Relaxed structures from a DFT study of Na on Ga's site at the threading mixed (a+c) dislocation in GaN (P63mc)

They can include metastable forms and reference structures, such as a clean host or a free molecule. Learned potentials proposed many of the starting structures, and made any amorphous part.

The defect in the perfect supercell (Ga335N336Na, charge +2, net moment 2.5 μB), relaxed in r2SCAN:
672
Lattice="17.5099 -19.2996 0 20.6935 19.2996 0 0 0 10.3674" pbc="T T T"
Ga 15.877 -14.659 0.012
Ga 19.141 -14.659 0.011
Ga 14.305 -11.924 0
Ga 20.714 -11.923 0
Ga 1.609 -0.976 0.011
Ga 36.593 -0.977 0.012
Ga 6.395 1.846 0
Ga 31.807 1.845 0
Ga 3.24 1.852 0.011
Ga 34.961 1.852 0.012
Ga 17.501 15.593 0
Ga 23.884 15.594 0
N 22.289 -14.7 1.949
N 11.139 -11.944 1.948
N 17.509 -11.941 1.948
N 23.88 -11.943 1.948
N 9.549 -9.189 1.948
N 12.731 -9.185 1.948
N 15.916 -9.185 1.948
N 19.102 -9.185 1.948
N 22.288 -9.184 1.948
N 25.47 -9.187 1.948
N 7.958 -6.433 1.948
N 11.141 -6.43 1.947
N 14.325 -6.429 1.947
N 17.509 -6.429 1.947
N 20.694 -6.429 1.947
N 23.878 -6.43 1.947
N 27.061 -6.432 1.947
N 30.244 -6.435 1.947
N 6.367 -3.678 1.948
N 9.55 -3.675 1.948
N 12.734 -3.674 1.947
N 15.917 -3.673 1.947
N 19.101 -3.673 1.947
N 22.285 -3.674 1.947
N 25.469 -3.674 1.947
N 28.652 -3.676 1.947
N 31.835 -3.679 1.948
N 4.778 -0.92 1.948
N 7.96 -0.918 1.948
N 11.143 -0.918 1.948
N 14.326 -0.917 1.947
N 17.509 -0.917 1.947
N 20.693 -0.918 1.947
N 23.877 -0.918 1.947
N 27.06 -0.918 1.947
N 30.242 -0.919 1.948
N 33.424 -0.921 1.948
N 9.554 1.84 1.948
N 12.736 1.839 1.948
N 15.918 1.839 1.947
N 19.101 1.838 1.947
N 22.284 1.838 1.947
N 25.467 1.838 1.947
N 28.648 1.839 1.948
N 31.827 1.841 1.95
N 7.962 4.599 1.949
N 11.144 4.597 1.948
N 14.326 4.595 1.947
N 17.509 4.594 1.947
N 20.693 4.594 1.947
N 23.876 4.594 1.947
N 27.058 4.595 1.947
N 30.241 4.597 1.948
N 33.423 4.599 1.949
N 19.101 7.349 1.947
N 22.284 7.35 1.947
N 9.552 7.354 1.948
N 12.735 7.352 1.947
N 15.918 7.35 1.947
N 25.467 7.351 1.947
N 28.65 7.353 1.947
N 11.143 10.11 1.947
N 14.325 10.107 1.947
N 17.509 10.105 1.947
N 20.693 10.105 1.947
N 23.876 10.106 1.947
N 27.06 10.108 1.947
N 15.916 12.861 1.948
N 19.101 12.86 1.948
N 22.284 12.861 1.948
N 25.469 12.862 1.948
N 17.507 15.613 1.95
N 20.693 15.617 1.949
N 15.911 -14.694 1.957
N 19.107 -14.694 1.957
N 14.319 -11.939 1.95
N 20.7 -11.938 1.95
N 1.595 -0.929 1.957
N 36.607 -0.929 1.957
N 3.193 1.84 1.957
N 6.375 1.842 1.95
N 35.009 1.84 1.957
N 23.878 15.614 1.95
N 17.509 -17.461 2.211
Ga 14.315 -15.616 2.592
Ga 17.509 -15.577 2.614
Ga 20.703 -15.616 2.592
Ga 12.727 -12.86 2.59
Ga 22.291 -12.859 2.59
Ga 15.912 -12.845 2.59
Ga 19.107 -12.844 2.59
Ga 11.139 -10.105 2.587
Ga 14.322 -10.097 2.589
Ga 17.509 -10.098 2.588
Ga 20.697 -10.097 2.589
Ga 23.88 -10.103 2.587
Ga 27.062 -10.107 2.587
Ga 9.55 -7.35 2.587
Ga 28.652 -7.352 2.586
Ga 12.732 -7.346 2.587
Ga 15.917 -7.345 2.587
Ga 19.102 -7.344 2.587
Ga 22.287 -7.345 2.587
Ga 25.469 -7.349 2.587
Ga 4.78 -4.603 2.589
Ga 7.961 -4.596 2.587
Ga 11.143 -4.592 2.587
Ga 14.326 -4.591 2.587
Ga 17.509 -4.59 2.586
Ga 20.693 -4.59 2.586
Ga 23.877 -4.591 2.586
Ga 27.059 -4.594 2.586
Ga 30.241 -4.598 2.587
Ga 3.196 -1.853 2.59
Ga 35.005 -1.853 2.59
Ga 6.373 -1.842 2.588
Ga 9.553 -1.838 2.587
Ga 12.735 -1.836 2.587
Ga 15.918 -1.835 2.586
Ga 19.101 -1.835 2.586
Ga 22.285 -1.836 2.586
Ga 25.467 -1.837 2.586
Ga 28.649 -1.839 2.587
Ga 31.829 -1.843 2.588
Ga 1.63 0.897 2.615
Ga 4.794 0.915 2.59
Ga 7.968 0.919 2.589
Ga 11.146 0.92 2.587
Ga 14.327 0.921 2.587
Ga 17.51 0.921 2.586
Ga 20.693 0.92 2.586
Ga 23.875 0.92 2.586
Ga 27.056 0.919 2.587
Ga 30.234 0.918 2.589
Ga 33.408 0.914 2.59
Ga 36.572 0.896 2.614
Ga 6.374 3.681 2.59
Ga 9.554 3.678 2.588
Ga 12.736 3.677 2.587
Ga 15.918 3.677 2.586
Ga 19.101 3.676 2.586
Ga 22.284 3.676 2.586
Ga 25.466 3.676 2.586
Ga 28.648 3.677 2.587
Ga 31.828 3.68 2.59
Ga 7.963 6.438 2.588
Ga 11.144 6.435 2.587
Ga 14.326 6.433 2.587
Ga 17.509 6.432 2.586
Ga 20.692 6.432 2.586
Ga 23.876 6.432 2.586
Ga 27.058 6.434 2.587
Ga 30.24 6.436 2.587
Ga 12.734 9.19 2.587
Ga 15.917 9.188 2.586
Ga 19.101 9.186 2.586
Ga 22.284 9.187 2.586
Ga 25.468 9.188 2.587
Ga 28.651 9.191 2.587
Ga 14.323 11.943 2.587
Ga 17.508 11.941 2.587
Ga 20.693 11.94 2.587
Ga 23.877 11.942 2.587
Ga 27.062 11.944 2.587
Ga 15.912 14.696 2.588
Ga 19.1 14.694 2.589
Ga 22.286 14.695 2.59
Ga 20.693 17.448 2.592
N 14.319 -15.619 4.54
N 20.699 -15.619 4.54
N 12.732 -12.863 4.542
N 15.915 -12.855 4.54
N 19.104 -12.855 4.54
N 22.287 -12.862 4.542
N 11.141 -10.107 4.54
N 14.324 -10.102 4.54
N 17.509 -10.103 4.541
N 20.695 -10.102 4.54
N 23.878 -10.105 4.54
N 27.06 -10.108 4.539
N 9.551 -7.351 4.539
N 25.469 -7.35 4.539
N 28.651 -7.352 4.539
N 12.733 -7.348 4.539
N 15.917 -7.347 4.539
N 19.101 -7.347 4.539
N 22.286 -7.347 4.539
N 4.778 -4.6 4.541
N 7.96 -4.596 4.54
N 11.142 -4.593 4.539
N 14.326 -4.592 4.539
N 17.509 -4.591 4.539
N 20.693 -4.592 4.539
N 23.877 -4.592 4.539
N 27.06 -4.595 4.539
N 30.242 -4.597 4.539
N 3.189 -1.846 4.541
N 6.369 -1.839 4.541
N 9.552 -1.838 4.54
N 12.734 -1.837 4.539
N 15.918 -1.836 4.539
N 19.101 -1.836 4.539
N 22.285 -1.836 4.539
N 25.468 -1.837 4.539
N 28.651 -1.839 4.539
N 31.833 -1.84 4.54
N 35.013 -1.846 4.54
N 4.784 0.917 4.541
N 7.963 0.919 4.541
N 11.144 0.92 4.54
N 14.326 0.92 4.539
N 17.509 0.92 4.539
N 20.693 0.92 4.539
N 23.876 0.919 4.539
N 27.058 0.919 4.539
N 30.239 0.918 4.54
N 33.418 0.916 4.54
N 6.37 3.678 4.542
N 9.552 3.677 4.54
N 12.734 3.677 4.539
N 15.917 3.676 4.539
N 19.101 3.676 4.539
N 22.285 3.676 4.539
N 25.468 3.676 4.539
N 28.65 3.676 4.54
N 31.833 3.677 4.542
N 7.96 6.436 4.54
N 11.142 6.434 4.54
N 14.325 6.432 4.539
N 17.509 6.432 4.539
N 20.693 6.431 4.539
N 23.876 6.432 4.539
N 27.06 6.433 4.539
N 30.243 6.434 4.54
N 12.733 9.189 4.539
N 15.917 9.188 4.539
N 19.101 9.187 4.539
N 22.285 9.187 4.539
N 25.469 9.188 4.539
N 28.652 9.19 4.539
N 14.324 11.944 4.539
N 17.508 11.943 4.54
N 20.693 11.943 4.54
N 23.877 11.944 4.54
N 27.062 11.945 4.539
N 15.914 14.699 4.54
N 19.1 14.699 4.542
N 22.286 14.699 4.542
N 20.693 17.453 4.54
N 17.509 -15.608 4.573
N 1.604 0.912 4.573
N 36.599 0.912 4.573
Ga 17.509 -17.461 5.178
Ga 15.9 -14.687 5.177
Ga 19.119 -14.687 5.177
Ga 22.295 -14.697 5.181
Ga 11.137 -11.943 5.179
Ga 14.319 -11.937 5.179
Ga 17.509 -11.937 5.18
Ga 20.7 -11.936 5.179
Ga 23.882 -11.942 5.179
Ga 9.549 -9.189 5.178
Ga 12.731 -9.184 5.179
Ga 15.917 -9.183 5.179
Ga 19.102 -9.183 5.179
Ga 22.288 -9.183 5.179
Ga 25.47 -9.187 5.178
Ga 7.959 -6.434 5.178
Ga 11.141 -6.431 5.178
Ga 14.325 -6.429 5.178
Ga 17.509 -6.428 5.178
Ga 20.694 -6.429 5.178
Ga 23.878 -6.43 5.178
Ga 27.06 -6.433 5.178
Ga 30.243 -6.436 5.178
Ga 6.37 -3.679 5.179
Ga 9.552 -3.676 5.178
Ga 12.734 -3.674 5.178
Ga 15.918 -3.674 5.178
Ga 19.101 -3.674 5.178
Ga 22.285 -3.674 5.178
Ga 25.468 -3.675 5.178
Ga 28.65 -3.678 5.178
Ga 31.832 -3.681 5.179
Ga 1.596 -0.942 5.177
Ga 4.781 -0.923 5.181
Ga 7.963 -0.92 5.179
Ga 11.144 -0.919 5.179
Ga 14.326 -0.918 5.178
Ga 17.509 -0.918 5.178
Ga 20.693 -0.918 5.178
Ga 23.876 -0.919 5.178
Ga 27.058 -0.92 5.178
Ga 30.24 -0.921 5.179
Ga 33.421 -0.924 5.18
Ga 36.607 -0.943 5.177
Ga 3.205 1.846 5.177
Ga 6.377 1.84 5.179
Ga 9.556 1.839 5.179
Ga 12.736 1.838 5.178
Ga 15.918 1.838 5.178
Ga 19.101 1.837 5.178
Ga 22.284 1.837 5.178
Ga 25.466 1.838 5.178
Ga 28.647 1.838 5.178
Ga 31.825 1.839 5.179
Ga 34.997 1.846 5.177
Ga 7.964 4.599 5.179
Ga 11.145 4.596 5.179
Ga 14.326 4.594 5.178
Ga 17.509 4.593 5.178
Ga 20.693 4.593 5.178
Ga 23.876 4.594 5.178
Ga 27.058 4.595 5.178
Ga 30.238 4.597 5.179
Ga 33.417 4.602 5.181
Ga 15.917 7.349 5.178
Ga 19.101 7.349 5.178
Ga 22.285 7.349 5.178
Ga 9.553 7.354 5.179
Ga 12.735 7.351 5.178
Ga 25.468 7.35 5.178
Ga 28.65 7.353 5.178
Ga 11.143 10.109 5.178
Ga 14.325 10.106 5.178
Ga 17.509 10.104 5.178
Ga 20.693 10.103 5.178
Ga 23.877 10.104 5.178
Ga 27.06 10.107 5.178
Ga 15.915 12.859 5.179
Ga 19.1 12.857 5.179
Ga 22.285 12.858 5.179
Ga 25.47 12.86 5.179
Ga 17.505 15.611 5.179
Ga 20.693 15.61 5.181
Ga 23.881 15.612 5.179
N 15.901 -14.692 7.124
N 19.117 -14.692 7.124
N 22.29 -14.699 7.135
N 11.139 -11.944 7.132
N 14.32 -11.939 7.132
N 17.509 -11.943 7.134
N 20.698 -11.939 7.132
N 23.88 -11.943 7.132
N 9.548 -9.188 7.131
N 12.731 -9.185 7.131
N 15.917 -9.185 7.132
N 19.102 -9.185 7.132
N 22.288 -9.184 7.131
N 25.47 -9.187 7.131
N 7.958 -6.433 7.131
N 11.141 -6.43 7.131
N 14.325 -6.43 7.131
N 17.509 -6.429 7.131
N 20.694 -6.429 7.131
N 23.878 -6.43 7.131
N 27.061 -6.432 7.131
N 30.244 -6.434 7.131
N 6.367 -3.677 7.132
N 9.55 -3.675 7.131
N 12.734 -3.674 7.131
N 15.917 -3.673 7.131
N 19.101 -3.673 7.131
N 22.285 -3.674 7.131
N 25.469 -3.675 7.131
N 28.652 -3.676 7.131
N 31.835 -3.678 7.132
N 1.592 -0.938 7.124
N 4.776 -0.919 7.135
N 7.96 -0.918 7.132
N 11.143 -0.918 7.131
N 14.326 -0.917 7.131
N 17.509 -0.918 7.131
N 20.693 -0.918 7.13
N 23.877 -0.918 7.13
N 27.06 -0.919 7.131
N 30.242 -0.919 7.132
N 33.426 -0.92 7.134
N 36.61 -0.939 7.124
N 3.2 1.848 7.124
N 6.374 1.841 7.132
N 9.554 1.84 7.132
N 12.735 1.839 7.131
N 15.918 1.839 7.131
N 19.101 1.838 7.131
N 22.284 1.838 7.13
N 25.467 1.838 7.13
N 28.648 1.839 7.131
N 31.829 1.84 7.132
N 35.002 1.847 7.124
N 7.962 4.598 7.132
N 11.144 4.596 7.131
N 14.326 4.595 7.131
N 17.509 4.594 7.131
N 20.693 4.594 7.13
N 23.876 4.594 7.13
N 27.058 4.595 7.131
N 30.24 4.597 7.132
N 33.422 4.6 7.135
N 19.101 7.349 7.131
N 22.284 7.35 7.131
N 9.552 7.354 7.131
N 12.735 7.352 7.131
N 15.918 7.35 7.131
N 25.467 7.351 7.131
N 28.65 7.353 7.131
N 11.143 10.11 7.131
N 14.326 10.107 7.131
N 17.509 10.105 7.131
N 20.693 10.105 7.131
N 23.876 10.106 7.131
N 27.059 10.108 7.131
N 15.916 12.861 7.131
N 19.101 12.86 7.132
N 22.285 12.86 7.132
N 25.469 12.862 7.131
N 17.507 15.615 7.132
N 20.693 15.616 7.135
N 23.878 15.616 7.132
N 17.509 -17.461 7.167
Ga 17.509 -15.589 7.732
Ga 1.62 0.903 7.733
Ga 36.583 0.902 7.732
Ga 14.316 -15.617 7.771
Ga 20.703 -15.616 7.771
Ga 12.728 -12.859 7.77
Ga 15.912 -12.85 7.769
Ga 19.107 -12.85 7.769
Ga 22.291 -12.858 7.771
Ga 11.139 -10.104 7.77
Ga 14.322 -10.099 7.769
Ga 17.509 -10.099 7.77
Ga 20.696 -10.098 7.769
Ga 23.88 -10.103 7.77
Ga 27.062 -10.107 7.77
Ga 9.55 -7.35 7.77
Ga 28.652 -7.352 7.77
Ga 12.733 -7.346 7.77
Ga 15.917 -7.345 7.77
Ga 19.102 -7.345 7.77
Ga 22.286 -7.345 7.77
Ga 25.469 -7.349 7.77
Ga 4.779 -4.602 7.769
Ga 7.961 -4.596 7.77
Ga 11.143 -4.592 7.77
Ga 14.326 -4.591 7.77
Ga 17.509 -4.59 7.77
Ga 20.693 -4.59 7.77
Ga 23.877 -4.591 7.77
Ga 27.059 -4.594 7.77
Ga 30.241 -4.597 7.77
Ga 3.191 -1.85 7.769
Ga 35.01 -1.851 7.769
Ga 6.372 -1.841 7.77
Ga 9.553 -1.838 7.77
Ga 12.735 -1.836 7.77
Ga 15.918 -1.835 7.77
Ga 19.101 -1.835 7.77
Ga 22.285 -1.836 7.77
Ga 25.467 -1.837 7.77
Ga 28.649 -1.839 7.77
Ga 31.83 -1.842 7.77
Ga 4.789 0.918 7.769
Ga 7.966 0.919 7.77
Ga 11.146 0.92 7.77
Ga 14.327 0.921 7.77
Ga 17.51 0.921 7.77
Ga 20.693 0.92 7.77
Ga 23.875 0.92 7.77
Ga 27.056 0.919 7.769
Ga 30.235 0.918 7.769
Ga 33.413 0.917 7.769
Ga 6.375 3.68 7.771
Ga 9.555 3.678 7.771
Ga 12.736 3.677 7.77
Ga 15.918 3.677 7.77
Ga 19.101 3.676 7.77
Ga 22.284 3.676 7.77
Ga 25.466 3.676 7.77
Ga 28.648 3.677 7.77
Ga 31.827 3.679 7.77
Ga 7.963 6.438 7.771
Ga 11.144 6.435 7.77
Ga 14.326 6.433 7.77
Ga 17.509 6.432 7.77
Ga 20.692 6.432 7.77
Ga 23.876 6.432 7.77
Ga 27.058 6.434 7.77
Ga 30.24 6.436 7.77
Ga 12.734 9.19 7.77
Ga 15.917 9.188 7.77
Ga 19.101 9.187 7.77
Ga 22.284 9.187 7.77
Ga 25.468 9.188 7.77
Ga 28.651 9.191 7.77
Ga 14.324 11.944 7.77
Ga 17.508 11.941 7.77
Ga 20.693 11.941 7.77
Ga 23.877 11.942 7.77
Ga 27.062 11.944 7.77
Ga 15.912 14.696 7.769
Ga 19.099 14.694 7.77
Ga 22.287 14.695 7.77
Ga 20.693 17.449 7.771
N 17.509 -15.349 9.644
N 1.825 0.784 9.645
N 36.375 0.783 9.645
N 14.318 -15.618 9.73
N 20.701 -15.618 9.73
N 12.728 -12.86 9.724
N 22.291 -12.859 9.724
N 15.903 -12.83 9.724
N 19.115 -12.83 9.724
N 11.141 -10.105 9.723
N 14.322 -10.095 9.723
N 17.509 -10.098 9.723
N 20.697 -10.095 9.723
N 23.879 -10.104 9.723
N 27.061 -10.108 9.723
N 9.551 -7.351 9.723
N 28.651 -7.353 9.723
N 12.733 -7.346 9.723
N 15.917 -7.346 9.723
N 19.102 -7.345 9.723
N 22.286 -7.345 9.723
N 25.469 -7.35 9.723
N 4.783 -4.605 9.723
N 7.961 -4.596 9.723
N 11.143 -4.593 9.723
N 14.326 -4.591 9.723
N 17.509 -4.591 9.723
N 20.693 -4.591 9.723
N 23.877 -4.592 9.722
N 27.059 -4.595 9.723
N 30.241 -4.598 9.723
N 3.205 -1.868 9.724
N 34.997 -1.869 9.724
N 6.374 -1.842 9.724
N 9.553 -1.838 9.723
N 12.735 -1.837 9.723
N 15.918 -1.836 9.723
N 19.101 -1.836 9.722
N 22.284 -1.836 9.722
N 25.467 -1.837 9.722
N 28.649 -1.839 9.723
N 31.828 -1.843 9.723
N 4.811 0.915 9.724
N 7.97 0.918 9.723
N 11.146 0.919 9.723
N 14.327 0.92 9.723
N 17.51 0.92 9.723
N 20.693 0.92 9.722
N 23.875 0.919 9.722
N 27.056 0.918 9.722
N 30.232 0.917 9.722
N 33.391 0.914 9.724
N 6.374 3.68 9.725
N 9.553 3.677 9.724
N 12.735 3.676 9.723
N 15.918 3.676 9.723
N 19.101 3.676 9.723
N 22.284 3.675 9.722
N 25.467 3.675 9.723
N 28.649 3.676 9.723
N 31.828 3.679 9.724
N 7.962 6.437 9.723
N 11.143 6.434 9.723
N 14.326 6.432 9.723
N 17.509 6.431 9.723
N 20.693 6.431 9.723
N 23.876 6.431 9.722
N 27.059 6.433 9.723
N 30.241 6.435 9.723
N 12.733 9.189 9.723
N 15.916 9.187 9.723
N 19.101 9.186 9.723
N 22.285 9.186 9.723
N 25.469 9.188 9.723
N 28.652 9.19 9.723
N 14.322 11.942 9.723
N 17.508 11.942 9.723
N 20.693 11.941 9.723
N 23.878 11.942 9.723
N 27.063 11.944 9.723
N 15.91 14.693 9.722
N 19.099 14.694 9.724
N 22.286 14.695 9.724
N 20.693 17.451 9.73
Na 17.508 -17.46 10.327
Ga 22.302 -14.692 10.365
Ga 11.134 -11.941 10.363
Ga 17.509 -11.929 10.363
Ga 23.885 -11.94 10.363
Ga 9.548 -9.188 10.362
Ga 12.727 -9.18 10.363
Ga 15.916 -9.18 10.363
Ga 19.103 -9.18 10.363
Ga 22.292 -9.179 10.363
Ga 25.471 -9.186 10.362
Ga 7.959 -6.435 10.362
Ga 11.141 -6.43 10.362
Ga 14.325 -6.428 10.362
Ga 17.509 -6.427 10.362
Ga 20.694 -6.427 10.362
Ga 23.879 -6.429 10.362
Ga 27.06 -6.432 10.362
Ga 30.242 -6.437 10.362
Ga 6.372 -3.682 10.363
Ga 9.552 -3.676 10.362
Ga 12.735 -3.674 10.362
Ga 15.918 -3.673 10.362
Ga 19.101 -3.673 10.362
Ga 22.285 -3.674 10.362
Ga 25.468 -3.675 10.362
Ga 28.65 -3.678 10.362
Ga 31.83 -3.683 10.363
Ga 4.788 -0.927 10.363
Ga 7.966 -0.92 10.363
Ga 11.145 -0.919 10.362
Ga 14.327 -0.918 10.362
Ga 17.51 -0.918 10.362
Ga 20.693 -0.918 10.362
Ga 23.876 -0.919 10.362
Ga 27.057 -0.92 10.362
Ga 30.237 -0.922 10.363
Ga 33.414 -0.927 10.363
Ga 9.561 1.84 10.363
Ga 12.738 1.839 10.362
Ga 15.919 1.838 10.362
Ga 19.101 1.837 10.362
Ga 22.284 1.837 10.362
Ga 25.465 1.838 10.362
Ga 28.641 1.839 10.363
Ga 7.968 4.601 10.363
Ga 11.146 4.597 10.362
Ga 14.327 4.594 10.362
Ga 17.509 4.593 10.362
Ga 20.693 4.593 10.362
Ga 23.875 4.594 10.362
Ga 27.056 4.595 10.362
Ga 30.235 4.6 10.363
Ga 33.41 4.606 10.365
Ga 15.917 7.349 10.362
Ga 19.101 7.348 10.362
Ga 22.284 7.348 10.362
Ga 25.467 7.35 10.362
Ga 9.554 7.355 10.362
Ga 12.735 7.351 10.362
Ga 28.648 7.353 10.362
Ga 11.143 10.109 10.362
Ga 14.325 10.104 10.362
Ga 17.509 10.102 10.362
Ga 20.693 10.101 10.362
Ga 23.877 10.103 10.362
Ga 27.06 10.106 10.362
Ga 15.914 12.854 10.363
Ga 19.101 12.853 10.363
Ga 22.285 12.853 10.363
Ga 25.472 12.855 10.363
Ga 20.693 15.601 10.365
